Relaxed structures from a DFT study of these cases:
- an O vacancy with added H and F near the interface of amorphous HfO2 on amorphous InGa3Zn2O8
- an O vacancy near the interface of amorphous HfO2 on amorphous InGa3Zn2O8

They can include metastable forms and reference structures, such as a clean host or a free molecule. Learned potentials proposed many of the starting structures, and made any amorphous part.

A periodic cell (FGa30HHf40In10O159Zn20, charge +2), relaxed in r2SCAN:
261
Lattice="11 0 0 0 11 0 0 0 25.96" pbc="T T T"
O 6.293 8.41 0.036
Ga 0.863 4.834 0.231
O 0.625 1.309 0.337
Ga 1.838 9.335 0.546
O 4.523 5.738 0.749
O 4.279 10.975 0.669
O 0.571 8.026 0.821
O 3.472 8.449 0.932
Zn 4.789 1.876 0.978
O 10.287 5.821 0.967
In 9.723 2.429 1.062
O 7.724 9.949 1.36
Zn 7.3 0.846 1.728
O 1.854 5.502 1.706
O 7.2 5.864 1.72
Zn 7.106 7.967 1.796
In 9.821 9.811 1.826
O 1.075 10.356 1.921
Ga 1.43 1.29 2.074
Zn 5.747 4.556 2.083
Ga 4.524 9.755 2.097
O 3.181 2.019 2.154
O 6.243 2.603 2.156
O 0.623 3.038 2.328
Ga 0.545 6.781 2.286
O 9.072 7.773 2.323
O 9.383 0.857 2.449
O 8.935 3.719 2.55
Ga 8.925 5.605 2.518
In 3.503 6.743 2.484
Zn 2.665 3.826 2.683
O 5.265 8.059 2.873
O 5.803 0.04 2.967
O 1.754 7.854 3.175
O 4.283 4.847 3.377
O 3.392 10.171 3.497
Zn 7.593 2.867 3.617
O 10.62 5.807 3.573
Zn 4.117 1.027 3.666
Ga 1.555 9.667 3.715
Ga 0.199 4.069 3.829
O 1.23 0.765 4.018
O 10.361 9.633 3.987
O 8.203 6.041 4.287
Ga 6.803 10.632 4.431
In 10.15 0.806 4.457
In 9.112 7.933 4.47
O 1.921 4.232 4.569
Ga 5.532 7.839 4.708
O 7.158 8.873 4.699
O 8.09 0.947 4.899
O 3.529 6.827 4.858
O 10.281 2.973 4.987
O 6.709 3.519 5.148
O 3.772 2.024 5.223
Ga 3.51 4.974 5.154
Ga 7.28 5.172 5.568
O 1.687 9.303 5.583
O 5.96 6.416 5.754
O 5.927 0.266 5.93
In 1.997 1.257 5.938
Ga 2.815 7.988 6.058
Zn 5.163 2.864 6.188
O 4.632 8.641 6.32
O 9.76 7.898 6.449
O 10.94 0.329 6.479
Zn 0.055 9.309 6.608
Ga 7.55 1.087 6.714
Ga 10.552 3.412 6.734
O 4.158 4.504 6.851
Ga 4.799 10.348 7.021
O 1.164 2.677 7.239
O 3.12 0.033 7.338
O 10.563 5.135 7.327
O 7.971 5.193 7.317
Zn 5.685 7.199 7.443
O 9.219 2.305 7.501
O 6.437 2.295 7.599
Ga 9.175 6.612 7.617
O 2.169 7.362 7.669
O 8.44 10.774 7.755
Ga 10.104 0.645 8.114
Zn 1.017 5.884 8.175
O 7.447 7.609 8.294
O 5.886 10.325 8.489
In 7.894 3.535 8.641
O 0.473 9.794 8.585
Ga 4.232 4.626 8.762
Ga 7.491 9.409 8.771
Ga 2.285 10.314 8.822
Zn 1.877 2.553 8.931
O 4.691 6.54 8.993
Zn 5.667 1.328 9.098
O 3.873 2.85 9.138
O 10.269 6.989 9.192
Ga 2.915 7.368 9.422
O 2.444 5.447 9.538
O 3.567 9.124 9.45
O 6.22 4.47 9.763
O 2.03 0.737 9.906
O 10.211 1.075 9.941
O 7.44 1.793 10.04
Ga 10.809 8.752 9.992
O 8.94 9.552 10.083
In 6.491 6.597 10.236
O 9.019 4.152 10.397
O 4.813 0.587 10.591
Ga 9.676 5.896 10.635
O 1.434 7.865 10.587
O 6.487 8.866 10.562
Ga 8.609 0.522 10.655
O 1.288 3.116 10.675
Ga 4.843 9.777 10.732
In 3.417 1.979 11.121
Zn 6.832 3.328 11.202
O 8.336 6.97 11.167
Zn 0.746 0.438 11.295
Ga 1.929 4.77 11.289
O 0.119 5.328 11.604
O 3.694 3.999 11.684
Ga 8.037 8.849 11.71
In 10.418 3.143 11.784
O 0.078 9.616 11.787
O 5.578 6.434 12.079
O 4.277 9.056 12.318
O 8.259 10.814 12.29
Ga 1.178 8.117 12.463
Ga 4.197 5.459 12.595
O 2.434 6.29 12.633
O 2.648 0.924 12.734
O 10.87 1.374 12.803
O 7.247 2.601 12.864
F 5.616 0.28 12.99
H 7.891 3.224 13.249
Zn 5.744 8.047 13.234
O 1.256 3.696 13.304
O 10.668 7.34 13.288
O 7.647 8.355 13.409
Zn 10.029 10.55 13.359
Zn 3.607 10.346 13.524
O 9.555 4.136 13.56
Hf 0.153 5.426 13.782
O 2.059 8.602 14.069
Hf 7.114 0.795 14.207
Hf 1.657 1.956 14.158
O 4.216 5.311 14.415
Zn 9.011 7.574 14.559
Hf 3.129 7.04 14.81
O 8.655 10.678 14.883
O 4.929 7.947 14.994
O 0.214 10.607 14.952
O 5.524 1.908 15.127
O 6.884 4.62 15.112
O 1.538 5.778 15.246
O 8.454 2.155 15.273
O 2.986 10.893 15.291
Hf 5.081 3.807 15.429
O 9.908 5.888 15.435
O 6.032 10.488 15.441
O 2.977 2.904 15.468
Hf 8.71 4.145 15.57
O 0.548 1.941 15.83
Hf 9.826 0.834 16.078
Hf 1.412 9.514 16.095
O 7.972 7.814 16.218
Hf 4.574 0.535 16.444
Hf 6.185 8.739 16.483
O 2.635 7.773 16.62
O 10.88 8.078 16.682
O 10.862 4.066 16.943
Hf 0.493 6.12 16.971
Hf 1.746 3.01 17.185
O 5.244 4.129 17.324
O 8.259 4.427 17.521
O 10.016 10.41 17.543
O 4.709 9.779 17.634
O 5.41 7.213 17.669
O 5.965 1.212 17.78
Hf 9.091 8.532 17.828
O 2.062 10.255 17.792
O 3.436 1.854 17.887
O 9.422 1.876 17.867
O 2.05 4.912 17.935
O 7.361 9.649 18.03
Hf 6.731 5.674 18.113
Hf 3.571 8.115 18.471
O 0.95 1.822 18.653
Hf 9.937 3.697 18.803
O 10.63 5.822 18.822
O 8.118 6.929 18.81
Hf 5.206 2.804 18.944
O 1.609 7.609 19.047
Hf 10.094 0.527 19.251
Hf 6.507 0.036 19.387
Hf 2.605 0.52 19.366
O 10.08 8.436 19.602
O 6.04 4.743 19.664
O 3.764 6.445 19.683
O 6.904 2.127 19.909
Hf 1.72 5.692 19.894
O 4.596 0.959 20.041
O 8.701 4.571 20.118
O 3.294 9.482 20.054
O 0.617 3.987 20.244
O 0.751 10.78 20.18
O 8.418 10.852 20.193
O 9.787 2.178 20.463
O 4.081 3.451 20.492
Hf 9.423 6.494 20.466
Hf 0.876 8.791 20.595
O 6.164 9.791 21.012
O 2.298 1.648 21.156
Hf 4.654 5.33 21.283
O 0.36 6.785 21.282
Hf 7.604 3.335 21.363
O 8.076 7.699 21.392
Hf 0.506 2.408 21.511
O 2.577 5.572 21.742
Hf 4.351 9.063 21.881
Hf 8.14 9.642 21.885
O 5.275 7.201 22.024
O 10.289 9.48 21.99
Hf 4.152 2.026 22.066
O 6.569 4.908 22.112
O 2.284 8.425 22.134
O 9.082 5.603 22.4
O 6.176 2.176 22.536
O 4.173 10.973 22.531
O 8.664 2.829 23.003
O 4.179 4.001 22.955
Hf 7.228 6.676 22.97
O 0.443 3.54 23.123
Hf 1.617 6.75 23.104
O 0.409 0.974 23.215
O 8.699 10.776 23.541
O 7.243 8.706 23.556
Hf 10.702 10.181 23.799
Hf 9.61 4.421 23.94
O 3.155 1.72 24.044
O 0.321 8.199 23.979
O 4.289 8.931 24.018
Hf 7.083 2.196 24.425
O 3.109 6.378 24.411
O 0.313 5.793 24.54
O 5.805 5.987 24.503
Hf 1.245 2.208 24.641
Hf 3.913 10.863 24.572
O 6.056 0.308 24.686
O 8.539 6.461 24.694
Hf 4.126 4.499 24.852
O 1.907 10.262 24.934
O 8.035 3.881 25.169
Hf 7.509 9.988 25.194
O 5.412 3.009 25.423
Hf 10.2 7.36 25.42
Hf 4.649 7.476 25.371
O 10.676 3.493 25.526
O 2.322 3.828 25.5
O 9.625 9.41 25.544
Zn 7.197 5.469 25.827
O 8.19 1.229 25.891

A periodic cell (FGa30HHf40In10O159Zn20), relaxed in r2SCAN:
261
Lattice="11 0 0 0 11 0 0 0 25.96" pbc="T T T"
O 6.294 8.393 0.014
Ga 0.859 4.838 0.212
O 0.622 1.325 0.367
Ga 1.822 9.343 0.557
O 4.514 5.744 0.735
O 4.295 10.986 0.662
O 0.573 8.015 0.802
O 3.464 8.461 0.919
Zn 4.77 1.889 0.992
O 10.274 5.824 0.956
In 9.714 2.445 1.089
O 7.696 9.962 1.336
Zn 7.28 0.856 1.736
O 1.842 5.511 1.685
O 7.185 5.879 1.714
Zn 7.092 7.978 1.796
In 9.789 9.831 1.834
O 1.034 10.362 1.923
Ga 1.401 1.305 2.115
O 6.222 2.618 2.15
Zn 5.734 4.573 2.096
Ga 4.519 9.78 2.101
O 3.157 2.034 2.166
Ga 0.517 6.776 2.277
O 9.061 7.793 2.326
O 0.582 3.047 2.365
O 9.338 0.872 2.471
O 8.877 3.726 2.546
Ga 8.899 5.609 2.539
In 3.478 6.775 2.473
Zn 2.646 3.849 2.684
O 5.251 8.088 2.861
O 5.782 0.065 3.004
O 1.712 7.865 3.166
O 4.26 4.903 3.364
O 3.345 10.187 3.462
Zn 7.562 2.867 3.648
O 10.595 5.8 3.562
Zn 4.066 1.029 3.701
Ga 1.507 9.68 3.721
Ga 0.183 4.075 3.888
O 1.188 0.783 4.037
O 10.328 9.661 3.981
O 8.172 6.067 4.285
In 10.108 0.819 4.505
O 1.92 4.279 4.54
In 9.082 7.961 4.485
Ga 6.764 10.677 4.495
Ga 5.492 7.881 4.711
O 7.131 8.909 4.685
O 8.05 0.999 4.941
O 3.51 6.907 4.852
O 10.23 2.985 5.022
O 6.617 3.574 5.113
Ga 3.491 5.051 5.144
O 3.719 2.003 5.261
Ga 7.252 5.195 5.584
O 1.658 9.37 5.581
O 5.942 6.46 5.749
O 5.919 0.288 6.007
In 1.934 1.255 5.994
Ga 2.794 8.058 6.083
Zn 5.108 2.895 6.206
O 4.604 8.724 6.301
O 9.764 7.938 6.441
O 10.861 0.36 6.54
Zn 0.05 9.348 6.672
Ga 7.545 1.138 6.792
Ga 10.442 3.431 6.795
O 4.107 4.55 6.808
Ga 4.786 10.39 7.116
O 10.624 5.197 7.181
O 1.078 2.693 7.253
O 8.041 5.153 7.267
O 3.092 0.074 7.386
Zn 5.711 7.299 7.426
O 6.394 2.336 7.619
O 9.134 2.317 7.598
Ga 9.189 6.607 7.581
O 2.062 7.473 7.658
O 8.397 10.788 7.814
Ga 10.028 0.643 8.248
Zn 0.989 5.903 8.217
O 7.468 7.636 8.244
O 0.422 9.904 8.642
O 5.855 10.312 8.588
Ga 4.283 4.751 8.721
In 7.75 3.604 8.791
Ga 7.529 9.415 8.844
Zn 1.871 2.753 8.91
O 4.598 6.745 8.892
Ga 2.246 10.446 8.905
Zn 5.495 1.549 9.13
O 3.838 2.962 9.098
O 10.292 6.929 9.144
O 6.07 4.703 9.438
Ga 2.874 7.455 9.392
O 2.436 5.548 9.543
O 3.47 9.221 9.522
O 1.869 0.888 9.917
Ga 10.786 8.721 9.974
O 9.997 1.125 10.098
O 9.018 9.326 10.079
O 9.195 4.131 10.235
In 6.405 6.653 10.19
O 7.156 2.033 10.255
O 4.593 0.658 10.488
O 6.511 8.884 10.544
Ga 9.649 5.88 10.589
O 1.377 7.877 10.587
Ga 4.893 9.877 10.632
O 1.341 3.292 10.673
Ga 8.421 0.992 11.076
In 3.313 2.12 11.139
O 8.259 6.858 11.163
Zn 0.602 0.42 11.252
Ga 2.003 4.988 11.372
In 10.521 3.192 11.715
O 3.6 4.104 11.732
O 0.057 5.371 11.65
Ga 8.074 8.792 11.677
Zn 6.545 3.016 11.917
O 5.263 6.531 11.917
O 0.097 9.625 11.854
O 4.484 9.334 12.337
O 8.248 10.666 12.305
Ga 5.127 4.808 12.502
Ga 1.112 8.094 12.497
F 5.945 1.05 12.688
O 8.214 2.22 12.69
O 2.739 0.995 12.801
O 10.941 1.398 12.832
O 2.095 6.381 12.784
Zn 5.689 8.011 13.133
H 8.741 2.936 13.181
O 1.228 3.721 13.34
O 10.583 7.403 13.4
O 7.592 8.273 13.362
Zn 10.072 10.487 13.37
Zn 3.432 10.287 13.526
O 9.568 4.122 13.668
Hf 0.155 5.463 13.805
O 2.126 8.639 14.043
Hf 1.643 1.986 14.122
Hf 7.233 0.807 14.241
O 4.33 5.231 14.234
Zn 8.973 7.591 14.523
Hf 3.144 6.875 14.605
O 4.901 7.872 14.921
O 8.704 10.634 14.905
O 0.225 10.528 14.994
O 5.651 1.954 15.129
O 1.58 5.691 15.273
O 6.007 10.461 15.262
O 2.978 10.88 15.341
O 8.473 2.133 15.355
Hf 5.043 3.808 15.433
O 3.044 2.895 15.483
O 9.949 5.867 15.531
O 6.901 4.797 15.611
Hf 8.789 4.139 15.687
O 0.604 1.882 15.847
Hf 9.887 0.778 16.105
Hf 1.476 9.417 16.062
O 7.962 7.794 16.167
Hf 4.613 0.535 16.359
Hf 6.148 8.69 16.358
O 2.646 7.652 16.538
O 10.902 8.046 16.713
O 10.899 4.008 16.956
Hf 0.559 6.114 16.987
Hf 1.791 2.955 17.186
O 5.066 4.079 17.35
O 4.711 9.746 17.504
O 5.426 7.18 17.595
O 9.988 10.349 17.557
O 5.991 1.161 17.746
O 8.365 4.293 17.662
Hf 9.058 8.466 17.793
O 2.088 10.089 17.821
O 3.454 1.75 17.859
O 9.491 1.809 17.893
Hf 6.736 5.562 17.901
O 2.081 4.837 17.961
O 7.332 9.589 17.984
Hf 3.584 8.069 18.371
O 1.001 1.746 18.652
O 8.131 6.809 18.725
Hf 10.011 3.624 18.835
O 10.684 5.747 18.845
Hf 5.223 2.747 18.924
O 1.626 7.537 19.015
Hf 2.64 0.434 19.334
Hf 10.128 0.446 19.259
Hf 6.527 10.98 19.347
O 6.116 4.672 19.56
O 3.795 6.395 19.628
O 10.07 8.371 19.576
O 6.932 2.06 19.888
Hf 1.748 5.631 19.883
O 4.62 0.911 20.018
O 3.376 9.414 20.01
O 8.817 4.486 20.213
O 0.793 10.703 20.178
O 8.426 10.788 20.16
O 0.695 3.914 20.275
Hf 9.414 6.448 20.434
O 9.849 2.082 20.482
O 4.112 3.417 20.473
Hf 0.873 8.715 20.547
O 6.175 9.765 20.997
O 2.332 1.575 21.143
Hf 4.689 5.316 21.203
Hf 7.59 3.298 21.327
O 0.362 6.737 21.275
O 8.054 7.667 21.346
Hf 0.548 2.341 21.52
O 2.621 5.572 21.726
Hf 4.365 9.037 21.848
Hf 8.139 9.603 21.859
O 5.276 7.178 21.999
O 10.282 9.445 21.964
Hf 4.162 1.998 22.052
O 6.582 4.898 22.054
O 2.282 8.407 22.097
O 9.088 5.643 22.434
O 6.179 2.148 22.529
O 4.189 10.946 22.524
O 4.194 3.979 22.929
O 8.658 2.821 22.979
Hf 7.23 6.659 22.957
O 0.447 3.497 23.129
Hf 1.626 6.737 23.078
O 0.422 0.94 23.228
O 7.235 8.687 23.529
O 8.698 10.75 23.519
Hf 10.693 10.152 23.773
Hf 9.619 4.397 23.913
O 3.154 1.7 24.032
O 0.334 8.188 23.966
O 4.275 8.909 24.008
Hf 7.081 2.194 24.418
O 3.104 6.363 24.398
O 0.311 5.78 24.518
O 5.798 5.97 24.482
Hf 3.917 10.841 24.562
O 6.061 0.293 24.672
Hf 1.248 2.188 24.659
O 8.515 6.494 24.71
Hf 4.129 4.489 24.816
O 1.91 10.269 24.947
O 8.023 3.897 25.129
Hf 7.505 9.972 25.174
O 5.406 2.998 25.41
Hf 10.2 7.35 25.407
Hf 4.642 7.46 25.368
O 10.667 3.49 25.531
O 2.321 3.82 25.485
O 9.621 9.404 25.533
Zn 7.197 5.477 25.824
O 8.188 1.244 25.887

A periodic cell (FGa30HHf40In10O159Zn20, charge +2), relaxed in HSE06:
261
Lattice="11 0 0 0 11 0 0 0 25.96" pbc="T T T"
O 6.336 8.345 0.001
Ga 0.854 4.844 0.215
O 0.627 1.323 0.357
Ga 1.82 9.324 0.553
O 4.522 5.727 0.714
O 4.287 10.978 0.671
O 0.599 7.977 0.794
O 3.473 8.443 0.908
Zn 4.76 1.881 1.004
O 10.261 5.821 0.965
In 9.736 2.425 1.089
O 7.681 9.956 1.331
Zn 7.273 0.846 1.714
O 1.83 5.491 1.697
O 7.188 5.849 1.712
Zn 7.087 7.954 1.8
In 9.76 9.825 1.845
O 1.01 10.338 1.917
Ga 1.39 1.272 2.108
Zn 5.725 4.563 2.106
Ga 4.494 9.755 2.098
O 3.14 2.009 2.179
O 6.217 2.599 2.157
Ga 0.508 6.758 2.283
O 9.055 7.788 2.33
O 0.588 3.011 2.372
In 3.46 6.759 2.442
O 9.334 0.857 2.478
O 8.899 3.706 2.544
Ga 8.9 5.586 2.529
Zn 2.622 3.824 2.702
O 5.218 8.058 2.865
O 5.753 0.03 2.989
O 1.705 7.842 3.167
O 4.229 4.906 3.368
O 3.317 10.146 3.46
Zn 7.571 2.842 3.625
O 10.587 5.773 3.561
Zn 4.034 0.985 3.688
Ga 1.481 9.652 3.712
Ga 0.161 4.045 3.869
O 10.293 9.63 3.987
O 1.148 0.728 4.052
O 8.175 6.052 4.284
In 10.07 0.774 4.501
In 9.065 7.939 4.486
Ga 6.736 10.614 4.456
O 1.891 4.263 4.565
Ga 5.456 7.851 4.707
O 7.101 8.856 4.675
O 8.005 0.935 4.935
O 3.468 6.896 4.878
O 10.228 2.932 4.999
O 6.611 3.554 5.086
Ga 3.451 5.053 5.146
O 3.675 1.9 5.28
Ga 7.21 5.186 5.534
O 1.62 9.357 5.59
O 5.882 6.416 5.724
O 5.856 0.189 5.971
In 1.902 1.149 5.989
Zn 5.057 2.88 6.115
Ga 2.77 8.063 6.081
O 4.581 8.671 6.351
O 9.733 7.884 6.458
O 10.777 0.285 6.572
Ga 7.402 1.068 6.74
Zn 0.019 9.299 6.707
Ga 10.452 3.369 6.757
O 4.079 4.505 6.819
Ga 4.741 10.351 7.123
O 1.058 2.597 7.235
O 10.488 5.119 7.228
O 7.899 5.199 7.275
Zn 5.642 7.204 7.424
O 3.038 10.993 7.436
O 6.283 2.3 7.547
O 9.075 2.317 7.533
Ga 9.079 6.618 7.618
O 2.059 7.48 7.68
O 8.256 10.736 7.782
Zn 0.917 5.945 8.037
Ga 9.845 0.642 8.161
O 7.374 7.63 8.253
In 7.688 3.584 8.603
O 5.756 10.388 8.644
Ga 4.208 4.636 8.722
O 0.451 9.761 8.706
Zn 1.761 2.506 8.931
O 4.531 6.597 8.919
Ga 7.432 9.393 8.879
Ga 2.23 10.295 8.938
Zn 5.467 1.461 9.155
O 3.731 2.869 9.175
O 10.196 6.873 9.191
O 2.299 5.435 9.397
Ga 2.829 7.38 9.423
O 6.028 4.572 9.619
O 3.478 9.146 9.653
O 1.992 0.739 10.031
O 9.838 0.945 9.988
O 7.17 2.018 10.002
Ga 10.741 8.63 10.023
O 8.956 9.258 10.132
In 6.294 6.6 10.226
O 8.859 4.152 10.43
O 6.407 8.804 10.518
O 0.887 3.057 10.581
Ga 9.549 5.857 10.657
O 1.373 7.792 10.653
Ga 4.867 9.893 10.748
O 4.822 0.73 10.821
Zn 0.405 0.394 11.024
Ga 8.262 0.938 10.99
Ga 1.618 4.679 10.977
In 3.304 2.046 11.161
O 8.128 6.813 11.189
Zn 7.129 3.508 11.361
O 3.278 4.117 11.631
O 0.055 5.418 11.635
Ga 7.966 8.76 11.682
O 5.11 6.659 11.926
O 0.09 9.585 11.875
In 10.169 3.133 12.051
O 7.688 10.66 12.165
O 8.196 2.151 12.458
O 4.602 9.461 12.5
Ga 3.959 5.471 12.581
Ga 1.179 8.11 12.556
O 10.945 1.23 12.697
F 5.955 4.082 12.777
O 2.317 6.465 12.955
O 2.962 1.303 13.1
Zn 5.745 8.014 13.217
O 1.064 3.646 13.332
O 10.659 7.404 13.428
O 7.65 8.22 13.402
Zn 10.284 10.447 13.437
H 3.811 1.547 13.528
O 9.519 4.404 13.64
Hf 0.271 5.508 13.83
Hf 7.217 0.757 14.001
Zn 3.744 9.965 14.041
Hf 1.239 1.898 14.242
O 2.049 8.706 14.209
O 5.376 1.948 14.351
O 4.297 5.335 14.418
Zn 8.929 7.374 14.578
O 8.788 10.664 14.667
Hf 5.632 3.928 14.914
Hf 3.143 7.048 14.906
O 4.86 8.149 14.972
O 0.442 0.01 15.119
O 8.019 2.093 15.322
O 10.569 2.401 15.306
O 6.005 10.68 15.311
O 1.655 5.702 15.361
O 7.187 4.929 15.549
O 10.088 5.843 15.58
O 2.542 2.417 15.673
Hf 9.148 3.944 15.653
O 3.201 10.73 15.675
Hf 9.644 0.836 16.093
Hf 4.578 1.159 16.183
O 7.898 7.738 16.268
Hf 1.415 9.6 16.31
Hf 6.169 8.927 16.529
O 4.978 3.295 16.625
O 2.61 7.783 16.712
O 10.932 8.074 16.688
O 0.12 4.019 17.062
Hf 0.651 6.163 17.059
Hf 1.941 3.098 17.443
O 8.623 4.425 17.536
O 5.438 7.207 17.458
O 10.307 10.403 17.452
Hf 7.076 5.841 17.567
O 5.944 1.125 17.65
Hf 9.197 8.541 17.786
O 7.605 9.829 17.796
O 9.398 1.822 17.872
O 3.486 1.838 18.046
O 2.258 5.006 18.05
O 2.169 10.097 18.011
O 5.04 9.645 18.101
Hf 3.677 8.093 18.521
O 0.952 1.75 18.56
O 8.281 6.941 18.731
Hf 5.353 2.831 18.757
Hf 10.048 3.642 18.845
O 6.107 4.682 18.767
O 10.758 5.792 18.889
O 1.672 7.593 19.109
Hf 10.145 0.453 19.238
Hf 6.461 10.953 19.299
Hf 2.726 0.469 19.441
O 10.16 8.515 19.562
O 6.968 2.098 19.807
O 3.853 6.478 19.766
Hf 1.75 5.704 19.965
O 4.692 0.933 20.073
O 8.431 10.793 20.126
O 0.756 3.905 20.222
O 8.814 4.528 20.155
O 3.295 9.464 20.172
O 0.803 10.85 20.274
O 9.872 2.11 20.448
O 4.405 3.507 20.444
Hf 9.464 6.478 20.454
Hf 0.954 8.821 20.616
O 6.202 9.768 21.008
O 2.413 1.731 21.118
Hf 7.658 3.26 21.305
Hf 4.636 5.363 21.335
O 0.382 6.809 21.307
O 8.11 7.695 21.339
Hf 0.57 2.329 21.528
O 6.616 4.941 21.806
O 2.59 5.561 21.799
Hf 8.172 9.635 21.847
Hf 4.406 9.077 21.921
Hf 4.266 2.033 22.014
O 10.321 9.485 21.988
O 5.306 7.205 22.077
O 2.302 8.428 22.195
O 9.097 5.623 22.401
O 6.259 2.178 22.524
O 4.226 10.995 22.549
O 4.229 3.987 22.938
Hf 7.253 6.667 22.924
O 8.704 2.822 22.972
O 0.46 3.501 23.114
Hf 1.615 6.775 23.138
O 0.461 0.949 23.217
O 7.28 8.677 23.516
O 8.713 10.754 23.535
Hf 10.708 10.172 23.803
Hf 9.632 4.409 23.916
O 0.309 8.201 23.997
O 4.308 8.95 24.043
O 3.169 1.731 24.051
Hf 7.114 2.192 24.433
O 5.818 5.943 24.447
O 3.126 6.367 24.407
O 0.308 5.791 24.54
Hf 3.917 10.884 24.585
O 6.083 0.301 24.696
Hf 1.263 2.209 24.658
O 8.539 6.464 24.674
Hf 4.139 4.475 24.847
O 1.917 10.269 24.956
O 8.024 3.903 25.1
Hf 7.51 9.953 25.168
Hf 4.667 7.454 25.349
O 5.418 2.991 25.42
Hf 10.183 7.357 25.432
O 10.671 3.493 25.533
O 2.32 3.836 25.492
O 9.621 9.405 25.561
Zn 7.209 5.484 25.81
O 8.218 1.265 25.902
